Relaxed surfaces of O9Ti2Pt2Ag2 (P-3c1)

Miller indices refer to the conventional cell with roughly a = 5.1 Å, c = 16.0 Å. A slab's termination, or an adsorbate's site, needn't be the most stable one. Unless it was free, the lattice is the bulk crystal's, which may come from another functional.

A (0001) slab (4 Ag, 18 O, 4 Pt and 4 Ti atoms), relaxed in r2SCAN:
30
Lattice="5.1186 0 0 -2.5593 4.4328 0 0 0 30.0722" pbc="T T F"
Ag 2.559 1.478 7.681
O -0.621 1.518 8.752
O 1.555 3.136 8.752
O -0.934 4.212 8.752
Ti 0 0 9.543
Pt 0 2.955 9.967
O 3.533 0.003 11.028
O 0.796 1.371 11.028
O 3.349 3.058 11.028
Pt 2.559 1.478 12.077
Ti 0 0 12.541
O 1.657 0.18 13.298
O 4.135 1.345 13.298
O 1.887 2.908 13.298
Ag 0 2.955 14.72
Ag 2.559 1.478 15.352
O 0.673 1.525 16.774
O -1.575 3.088 16.774
O 0.903 4.253 16.774
Ti 0 0 17.531
Pt 0 2.955 17.995
O -0.79 1.375 19.044
O 1.764 3.061 19.044
O -0.974 4.43 19.044
Pt 2.559 1.478 20.106
Ti 0 0 20.53
O 3.493 0.221 21.32
O 1.004 1.297 21.32
O 3.181 2.915 21.32
Ag 0 2.955 22.392

A (10-10) slab (12 Ag, 54 O, 12 Pt and 12 Ti atoms), relaxed in r2SCAN with the first 30 atoms held:
90
Lattice="5.1186 0 0 0 16.0023 0 0 0 26.6195" pbc="T T F"
Ag 2.559 0.315 11.832
O 0.675 1.738 11.783
Pt 2.559 5.041 11.832
Ag 2.559 8.316 11.832
O 4.444 9.739 11.783
Pt 2.559 13.043 11.832
O 4.331 4.001 11.945
O 0.788 12.002 11.945
O 0.985 6.263 11.962
O 4.134 14.264 11.962
O 3.459 6.263 13.13
O 1.66 14.264 13.13
Ti 0 2.493 13.31
O 1.576 4.001 13.31
Ti 0 5.508 13.31
Ti 0 10.494 13.31
O 3.542 12.002 13.31
Ti 0 13.509 13.31
O 3.459 1.738 13.489
O 1.66 9.739 13.489
O 0.985 1.738 14.657
O 4.331 4.001 14.675
O 4.134 9.739 14.657
O 0.788 12.002 14.675
Pt 2.559 2.96 14.787
O 0.675 6.263 14.837
Ag 2.559 7.686 14.787
Pt 2.559 10.961 14.787
O 4.444 14.264 14.837
Ag 2.559 15.687 14.787
O 3.245 1.666 7.424
O 1.649 6.691 7.404
O 1.874 9.668 7.424
O 3.47 14.692 7.404
O 1.994 4.201 7.773
O 4.145 6.799 7.79
O 3.125 12.202 7.773
O 0.974 14.8 7.79
Ag 4.691 0.381 7.863
Pt 0.382 5.338 7.937
Ag 0.428 8.382 7.863
Pt 4.737 13.339 7.937
Ti 2.935 5.694 8.622
Ti 2.183 13.695 8.622
Ti 2.551 2.606 8.728
Ti 2.567 10.607 8.728
O 4.227 4.053 8.894
O 0.891 12.054 8.894
O 0.837 1.811 8.98
O 4.282 9.812 8.98
O 3.495 1.841 10.199
O 1.624 9.842 10.199
Pt 5.106 2.97 10.366
O 1.726 3.998 10.352
O 3.147 6.253 10.363
Pt 0.012 10.971 10.366
O 3.392 11.999 10.352
O 1.972 14.255 10.363
Ag 5.083 7.685 10.551
Ag 0.036 15.686 10.551
Ag 5.083 0.316 16.069
Ag 0.036 8.318 16.069
O 3.147 1.748 16.256
O 1.726 4.004 16.267
Pt 5.106 5.031 16.253
O 1.972 9.749 16.256
O 3.392 12.005 16.267
Pt 0.012 13.032 16.253
O 3.495 6.16 16.421
O 1.624 14.162 16.421
O 0.837 6.19 17.639
O 4.282 14.191 17.639
O 4.227 3.948 17.725
O 0.891 11.949 17.725
Ti 2.551 5.395 17.891
Ti 2.567 13.396 17.891
Ti 2.935 2.308 17.998
Ti 2.183 10.309 17.998
Pt 0.382 2.663 18.683
Pt 4.737 10.664 18.683
O 4.145 1.202 18.829
O 1.994 3.8 18.847
Ag 4.691 7.62 18.757
O 0.974 9.203 18.829
O 3.125 11.802 18.847
Ag 0.428 15.621 18.757
O 1.649 1.31 19.216
O 3.245 6.335 19.195
O 3.47 9.311 19.216
O 1.874 14.336 19.195

A (01-12) slab (12 Ag, 54 O, 12 Pt and 12 Ti atoms), relaxed in r2SCAN with the first 34 atoms held:
90
Lattice="5.1186 0 0 0 18.2941 0 0 0 27.0052" pbc="T T F"
Pt 2.559 3.305 11.422
Pt 0 12.452 11.422
Pt 0 5.842 11.706
Pt 2.559 14.989 11.706
O 0.985 2.174 11.9
O 1.574 11.321 11.9
O 0.9 7.54 12.249
O 1.66 16.687 12.249
O 1.771 4.986 12.309
O 0.788 14.133 12.309
Ti 2.559 6.966 12.772
Ti 0 16.113 12.772
Ag 2.559 0.441 13.009
Ag 0 9.588 13.009
O 3.234 2.929 13.263
O 4.444 12.076 13.263
O 4.135 5.648 13.503
O 3.542 14.795 13.503
O 3.234 8.366 13.742
O 4.444 17.513 13.742
Ag 0 1.708 13.996
Ag 2.559 10.855 13.996
Ti 2.559 4.329 14.233
Ti 0 13.476 14.233
O 1.771 6.309 14.697
O 0.788 15.456 14.697
O 0.9 3.756 14.756
O 1.66 12.903 14.756
O 0.985 9.122 15.105
O 1.574 18.269 15.105
Pt 0 5.453 15.3
Pt 2.559 14.6 15.3
Pt 2.559 7.99 15.583
Pt 0 17.137 15.583
O 1.221 4.946 7.392
O 1.339 14.093 7.392
O 3.761 5.665 7.937
O 3.917 14.812 7.937
Pt 2.796 4.027 8.147
Pt 4.882 13.174 8.147
O 4.489 3.032 8.616
O 3.189 12.179 8.616
Ti 0.155 4.816 8.791
Ti 2.404 13.963 8.791
Ag 2.755 7.432 9.04
Ag 4.923 16.579 9.04
O 0.441 0.4 9.581
O 1.66 3.411 9.646
O 2.118 9.547 9.581
O 0.899 12.558 9.646
O 0.756 6.179 9.911
O 1.803 15.326 9.911
Ti 0.012 1.981 10.195
Ag 0.078 8.71 10.16
Ti 2.547 11.128 10.195
Ag 2.482 17.857 10.16
O 3.434 1.615 10.841
O 4.244 10.762 10.841
O 4.281 4.233 10.871
O 3.397 13.38 10.871
O 3.571 6.997 11.222
O 4.107 16.144 11.222
O 3.571 4.298 15.783
O 4.107 13.445 15.783
O 4.281 7.062 16.134
O 3.397 16.209 16.134
O 4.244 0.533 16.164
O 3.434 9.681 16.164
Ti 2.547 0.167 16.81
Ag 0.078 2.585 16.845
Ti 0.012 9.315 16.81
Ag 2.482 11.732 16.845
O 0.756 5.117 17.095
O 1.803 14.264 17.095
O 2.118 1.748 17.424
O 1.66 7.884 17.359
O 0.441 10.895 17.424
O 0.899 17.031 17.359
Ag 2.755 3.864 17.965
Ag 4.923 13.011 17.965
Ti 0.155 6.48 18.215
Ti 2.404 15.627 18.215
O 4.489 8.263 18.389
O 3.189 17.41 18.389
Pt 2.796 7.268 18.858
Pt 4.882 16.415 18.858
O 3.761 5.63 19.068
O 3.917 14.777 19.068
O 1.221 6.349 19.613
O 1.339 15.496 19.613

A (11-23) slab (20 Ag, 90 O, 20 Pt and 20 Ti atoms), relaxed in r2SCAN with the first 44 atoms held:
150
Lattice="8.8657 0 0 4.4328 17.7489 0 0 0 26.0867" pbc="T T F"
O 5.96 16.81 10.942
O 4.433 10.395 11.045
O 8.686 16.713 11.145
O 11.951 16.676 11.222
Pt 5.91 2.331 11.763
Ti 4.433 8.354 11.814
Ag 11.821 14.144 11.753
Ti 8.866 2.752 11.965
Pt 7.388 8.775 12.016
Ag 5.91 14.712 12.026
O 9.045 12.142 12.634
O 5.78 12.179 12.557
O 8.866 0.711 12.734
O 11.772 12.045 12.837
O 3.068 0.626 12.91
O 5.798 0.626 12.91
O 7.339 3.141 12.899
Ag 2.955 4.716 12.907
O 7.518 6.993 12.907
Pt 10.343 10.652 12.917
O 4.254 6.956 12.984
Ti 8.866 16.675 12.968
O 4.612 3.043 13.103
Ti 4.433 11.073 13.119
O 1.348 3.006 13.18
Ag 5.91 5.284 13.18
O 10.393 6.859 13.187
O 3.068 9.373 13.177
O 5.798 9.373 13.177
O 10.393 15.703 13.25
Pt 11.821 17.096 13.17
O 8.866 9.288 13.353
O 4.254 15.606 13.453
O 7.518 15.569 13.53
Pt 1.478 1.224 14.07
Ti 8.866 7.247 14.122
Ag 7.388 13.036 14.061
Ti 4.433 1.645 14.272
Pt 2.955 7.668 14.324
Ag 10.343 13.604 14.333
O 4.612 11.035 14.941
O 10.213 11.072 14.864
O 8.866 17.353 15.041
O 7.339 10.938 15.144
O 7.775 5.389 7.13
Ti 9.088 4.397 7.403
O 5.5 14.288 7.782
O 8.977 14.031 7.939
O 7.705 8.898 8.013
O 11.724 14.009 7.987
Ag 6.579 7.023 8.055
O 5.789 0.27 8.215
Pt 5.933 9.61 8.193
Ag 11.09 16.033 8.246
O 5.665 2.81 8.293
O 8.807 2.845 8.318
O 4.131 9.206 8.303
Ag 6.286 16.117 8.296
O 3.219 2.953 8.38
O 1.493 5.179 8.417
Ag 2.98 6.976 8.424
Pt 7.241 1.551 8.541
Pt 10.293 12.762 8.452
Ti 4.481 13.119 8.501
O 4.897 5.762 8.567
O 10.443 8.991 8.565
O 5.799 11.492 8.61
O 2.974 11.551 8.644
Ti 4.327 1.388 8.706
O 8.554 0.025 8.799
O 2.963 0.121 8.868
O 8.882 11.378 8.956
Ti 4.65 4.188 9.327
Ti 8.91 9.489 9.359
Pt 1.613 3.456 9.527
Ag 8.659 15.314 9.507
Pt 2.957 9.868 9.708
O 4.598 13.293 10.335
O 10.201 13.278 10.336
O 4.489 1.677 10.53
O 3.088 4.331 10.492
Ti 8.814 0.007 10.601
O 1.403 1.764 10.641
Ag 7.366 5.844 10.623
O 3.086 8.081 10.635
O 8.653 8.121 10.641
Pt 5.891 11.781 10.615
O 7.313 13.199 10.57
O 7.517 1.722 10.673
O 5.837 4.072 10.773
O 9.104 4.191 10.813
Ti 8.763 12.113 10.804
Pt 2.927 0.424 10.886
Ag 10.287 6.424 10.885
O 5.963 7.945 10.889
O 10.251 10.441 10.908
O 7.446 10.461 10.89
O 2.902 2.054 15.198
Ag 7.444 3.575 15.202
Pt 5.938 9.575 15.2
O 5.853 17.287 15.197
O 11.913 17.307 15.178
O 8.628 5.808 15.273
O 3.029 5.927 15.314
Ti 4.536 15.635 15.283
O 9.079 1.878 15.445
O 7.463 8.235 15.445
O 10.214 8.277 15.414
O 5.78 1.918 15.451
Ag 1.5 4.155 15.464
Ti 8.918 9.992 15.486
O 5.985 14.549 15.516
Pt 7.408 15.967 15.471
O 5.778 5.668 15.595
O 4.377 8.322 15.557
O 8.701 14.454 15.751
O 11.963 14.47 15.751
Pt 5.909 0.131 16.378
Pt 7.253 6.543 16.56
Ag 4.639 12.434 16.58
Ti 8.822 0.51 16.727
Ti 4.216 5.811 16.76
O 4.417 16.37 17.13
O 5.903 9.878 17.218
O 9.177 9.974 17.288
Ti 4.539 8.611 17.38
O 10.325 16.197 17.443
O 7.288 1.008 17.522
O 3.968 4.237 17.52
Pt 10.491 8.448 17.545
O 7.499 16.256 17.476
Ti 8.817 14.629 17.586
Pt 11.871 14.986 17.635
Ag 5.886 3.023 17.662
O 7.372 4.82 17.67
O 5.646 7.046 17.706
O 4.735 0.793 17.784
O 3.201 7.189 17.794
O 8.924 7.154 17.769
Ag 7.013 11.631 17.791
Ag 11.074 11.715 17.841
Pt 2.933 0.389 17.894
O 3.077 9.729 17.872
Ag 2.287 2.976 18.032
O 1.161 1.101 18.074
O 4.321 13.717 18.147
O 10.44 13.739 18.1
O 7.799 13.46 18.304
Ti 8.643 5.602 18.684
O 9.956 4.611 18.956
